Relaxed surfaces of CdAs2 (I4122)

Miller indices refer to the conventional cell with roughly a = 8.0 Å, c = 4.7 Å. A slab's termination, or an adsorbate's site, needn't be the most stable one. Unless it was free, the lattice is the bulk crystal's, which may come from another functional.

A (211) slab (20 As and 10 Cd atoms), relaxed in r2SCAN+rVV10 with the first 9 atoms held:
30
Lattice="6.1109 0 0 -2.7007 8.6057 0 0 0 27.1735" pbc="T T F"
As -0.137 4.906 11.279
Cd 2.155 3.485 11.463
As 2.647 6.738 12.871
Cd 5.211 1.635 13.593
As -0.587 4.32 13.605
As 3.097 4.517 13.776
As -1.938 8.176 14.119
Cd 0.355 6.756 14.303
As 3.547 1.403 15.711
As -0.021 0.373 6.981
As 3.893 6.692 7.469
As 1.582 1.678 8.247
As -0.051 6.589 8.232
Cd 0.361 3.995 8.324
Cd 3.961 0.313 8.555
As 4.387 3.525 9.989
As 1.131 1.13 10.608
As 4.823 1.304 10.901
Cd -1.595 7.082 10.851
As 3.715 7.579 16.432
Cd 3.376 4.878 16.523
As 1.277 7.775 16.618
As 5.08 2.813 16.974
Cd 1.329 1.41 17.285
As 1.817 4.657 18.704
Cd 2.429 8.301 19.207
As 4.581 2.285 19.332
Cd -0.713 5.096 19.326
As 2.158 2.388 19.593
As 3.158 6.025 20.25

A (110) slab (24 As and 12 Cd atoms), relaxed in r2SCAN+rVV10:
36
Lattice="4.6909 0 0 0 11.2857 0 0 0 31.3085" pbc="T T F"
Cd 2.345 0 7.784
As 3.029 4.64 8.856
As 1.662 6.646 8.856
As 4.263 1.16 9
As 0.427 10.126 9
Cd 1.32 3.088 10.093
Cd 3.371 8.197 10.093
As 2.916 1.092 11.07
As 4.059 4.588 11.082
As 0.632 6.697 11.082
As 1.775 10.194 11.07
Cd 0 0 12.808
Cd 2.345 5.643 12.861
As 1.764 1.075 14.55
As 2.927 10.211 14.55
As 0.587 4.575 14.617
As 4.104 6.711 14.617
Cd 3.513 2.821 15.654
Cd 1.178 8.464 15.654
As 0.587 1.068 16.692
As 4.104 10.217 16.692
As 1.764 4.568 16.759
As 2.927 6.717 16.759
Cd 2.345 0 18.447
Cd 0 5.643 18.5
As 4.059 1.055 20.226
As 2.916 4.551 20.239
As 1.775 6.735 20.239
As 0.632 10.231 20.226
Cd 1.32 2.555 21.215
Cd 3.371 8.731 21.215
As 4.263 4.483 22.309
As 0.427 6.802 22.309
As 3.029 1.003 22.453
As 1.662 10.283 22.453
Cd 2.345 5.643 23.524

A (211) slab (40 As and 20 Cd atoms), relaxed in r2SCAN+rVV10 with the first 26 atoms held:
60
Lattice="9.0196 0 0 3.6595 11.661 0 0 0 28.5814" pbc="T T F"
As 7.466 1.287 11.438
As 9.296 7.118 11.438
Cd 1.83 0.369 12.161
As 6.127 5.097 12.173
Cd 3.66 6.2 12.161
As 7.957 10.928 12.173
As 5.213 1.523 12.344
As 7.042 7.353 12.344
As 10.211 5.231 12.687
As 12.041 11.061 12.687
Cd 8.169 3.469 12.871
Cd 9.999 9.3 12.871
As 2.106 2.026 14.279
As 3.936 7.856 14.279
As 7.957 0.005 15.013
Cd 5.489 1.108 15.001
As 9.787 5.836 15.013
Cd 7.319 6.938 15.001
As 8.872 2.261 15.184
As 10.702 8.092 15.184
As 3.021 0.139 15.527
As 4.851 5.97 15.527
Cd 2.809 4.208 15.711
Cd 4.639 10.038 15.711
As 5.766 2.764 17.119
As 7.596 8.595 17.119
Cd 3.113 8.567 8.208
As 5.736 6.249 8.447
As 3.8 0.599 8.522
As 2.489 4.244 8.737
As 1.554 0.87 9.357
As 3.496 6.282 9.439
As 4.43 10.31 9.72
As 6.577 4.446 9.838
Cd 9.209 4.794 9.794
As 8.276 10.37 9.781
Cd 10.845 10.847 9.77
Cd 6.443 8.354 9.863
Cd 4.402 2.746 9.997
As 4.417 6.589 17.843
As 2.617 0.764 17.853
Cd 9.099 1.564 17.896
Cd 10.964 7.673 17.886
As 3.499 3.024 17.97
As 5.351 8.846 18.047
As 8.495 6.713 18.385
As 6.598 0.935 18.497
Cd 6.455 4.898 18.631
Cd 8.245 10.736 18.69
As 9.275 3.424 19.996
As 11.218 9.338 20.063
Cd 3.896 2.737 20.617
Cd 5.458 7.668 20.592
As 8.099 7.402 20.716
As 6.238 1.608 20.833
As 7.135 3.876 21.035
As 8.978 9.658 20.976
Cd 10.332 6.11 21.401
As 1.732 3.568 21.808
As 3.15 7.949 21.76

A (211) slab (40 As and 20 Cd atoms), relaxed in r2SCAN+rVV10 with the first 26 atoms held:
60
Lattice="9.0196 0 0 3.6595 11.661 0 0 0 28.5814" pbc="T T F"
As 7.466 1.287 11.438
As 9.296 7.118 11.438
Cd 1.83 0.369 12.161
As 6.127 5.097 12.173
Cd 3.66 6.2 12.161
As 7.957 10.928 12.173
As 5.213 1.523 12.344
As 7.042 7.353 12.344
As 10.211 5.231 12.687
As 12.041 11.061 12.687
Cd 8.169 3.469 12.871
Cd 9.999 9.3 12.871
As 2.106 2.026 14.279
As 3.936 7.856 14.279
As 7.957 0.005 15.013
Cd 5.489 1.108 15.001
As 9.787 5.836 15.013
Cd 7.319 6.938 15.001
As 8.872 2.261 15.184
As 10.702 8.092 15.184
As 3.021 0.139 15.527
As 4.851 5.97 15.527
Cd 2.809 4.208 15.711
Cd 4.639 10.038 15.711
As 5.766 2.764 17.119
As 7.596 8.595 17.119
Cd 3.178 8.565 8.141
As 5.733 6.253 8.45
As 3.79 0.593 8.519
As 2.49 4.254 8.734
As 1.55 0.877 9.375
As 3.488 6.295 9.436
As 4.418 10.305 9.687
As 6.575 4.448 9.838
Cd 9.206 4.797 9.788
As 8.274 10.369 9.784
Cd 10.843 10.829 9.78
Cd 6.443 8.357 9.866
Cd 4.418 2.733 9.98
As 4.42 6.591 17.842
As 2.617 0.763 17.854
Cd 9.099 1.566 17.891
Cd 10.964 7.661 17.879
As 3.498 3.023 17.969
As 5.352 8.847 18.046
As 8.496 6.715 18.388
As 6.598 0.939 18.505
Cd 6.457 4.902 18.622
Cd 8.253 10.737 18.681
As 9.266 3.422 20.001
As 11.233 9.329 20.05
Cd 3.888 2.746 20.616
Cd 5.471 7.679 20.592
As 8.111 7.415 20.719
As 6.233 1.626 20.843
As 7.126 3.894 21.033
As 8.997 9.669 20.967
Cd 10.34 6.118 21.415
As 1.722 3.574 21.809
As 3.162 7.956 21.757

A (100) slab (32 As and 16 Cd atoms), relaxed in r2SCAN+rVV10 with the first 18 atoms held:
48
Lattice="7.9802 0 0 0 9.3818 0 0 0 28.827" pbc="T T F"
As 5.985 0.586 12.694
As 5.985 5.277 12.694
Cd 0 2.345 13.175
Cd 3.99 3.518 13.175
Cd 0 7.036 13.175
Cd 3.99 8.209 13.175
As 1.995 0.586 13.657
As 1.995 5.277 13.657
As 3.508 1.759 15.17
As 0.482 4.105 15.17
As 3.508 6.45 15.17
As 0.482 8.795 15.17
As 1.995 2.932 16.684
As 1.995 7.623 16.684
Cd 3.99 0 17.165
Cd 0 1.173 17.165
Cd 3.99 4.691 17.165
Cd 0 5.864 17.165
As 3.177 6.02 6.866
As 0.808 9.226 6.866
As 2.814 1.209 7.268
As 1.172 4.651 7.262
As 1.994 7.624 8.259
As 1.994 2.932 8.843
Cd 7.873 1.127 9.036
Cd 4.093 4.739 9.037
Cd 7.969 5.919 9.275
Cd 3.997 9.322 9.282
As 5.983 2.933 9.662
As 5.985 7.622 9.697
As 4.476 1.769 11.182
As 7.494 4.095 11.182
As 4.451 6.433 11.18
As 7.518 8.813 11.18
As 5.923 2.897 17.543
As 6.044 7.595 17.75
As 4.366 1.821 19.142
As 7.429 3.977 19.117
As 4.544 6.367 19.206
As 7.371 9.042 19.263
Cd 3.382 8.505 20.309
As 5.978 5.127 20.733
As 5.759 0.662 20.776
Cd 3.662 3.716 21.007
As 0.901 8.555 21.133
Cd 0.066 2.224 21.253
Cd 0.687 5.954 21.461
As 1.634 3.822 22.562

A (411) slab (24 As and 12 Cd atoms), relaxed in r2SCAN+rVV10 with the first 14 atoms held:
36
Lattice="9.0196 0 0 -0.1292 9.2559 0 0 0 24.5521" pbc="T T F"
Cd 8.04 8.65 10.205
As 2.403 7.626 10.768
As 2.042 2.162 10.984
As 6.978 2.583 11.308
As 4.657 8.368 11.339
Cd 5.36 5.766 11.547
Cd 4.51 1.72 11.995
As 7.893 0.697 12.558
As 7.402 4.488 12.773
As 1.127 1.439 13.128
As 3.318 4.909 13.097
Cd 1.701 8.093 13.336
Cd 0.85 4.046 13.784
As 4.233 3.023 14.347
As 3.5 3.754 7.081
As 0.326 6.146 7.194
As 1.262 3.924 7.601
As 5.188 7.158 7.641
Cd 2.704 6.668 8.185
Cd 3.836 1.495 8.33
As 5.935 5.267 8.967
As 5.562 9.033 9.152
As 8.241 6.055 9.392
As 1.624 0.273 9.504
Cd 0.075 3.638 10.029
As 3.637 6.835 14.623
Cd 6.204 6.626 14.707
As 8.654 7.335 14.932
As 6.459 3.82 14.959
Cd 7.379 1.365 15.193
As 0.462 5.38 16.156
Cd 1.601 0.907 16.264
As 3.976 1.838 16.502
As 2.518 6.516 16.815
As 8.334 8.919 16.791
Cd 3.346 4.172 17.163

A (321) slab (24 As and 12 Cd atoms), relaxed in r2SCAN+rVV10 with the first 14 atoms held:
36
Lattice="6.1109 0 0 1.6098 12.2111 0 0 0 26.2779" pbc="T T F"
Cd 2.51 10.29 11.081
As 2.647 6.716 11.193
As 4.173 8.405 12.073
As 5.524 4.535 12.47
As 3.097 4.767 12.591
Cd 6.466 7.066 12.582
Cd 5.211 1.921 13.083
As 6.958 10.557 13.195
As 0.763 0.035 14.075
As 3.723 8.376 14.472
As 1.297 8.608 14.593
Cd 4.665 10.907 14.584
Cd 3.41 5.762 15.085
As 3.547 2.188 15.197
As 1.519 11.215 7.25
As 1.419 0.743 7.988
As 1.985 9.109 8.211
Cd 5.318 11.72 8.449
As 4.219 9.229 8.839
As 4.407 2.852 9.099
Cd 4.774 6.742 9.42
As 5.936 4.484 10.041
As 1.097 0.674 10.414
Cd 2.194 3.213 10.463
As 4.771 0.96 10.61
As 5.025 3.908 16.211
As 0.362 0.049 16.491
As 4.042 0.157 16.571
Cd 1.301 2.684 16.691
Cd 2.382 9.672 16.941
As 1.772 6.204 17.239
Cd 5.384 6.989 17.593
Cd 4.097 1.738 18.574
As 3.114 7.798 18.565
As 4.467 4.235 18.651
As 2.013 4.271 18.734
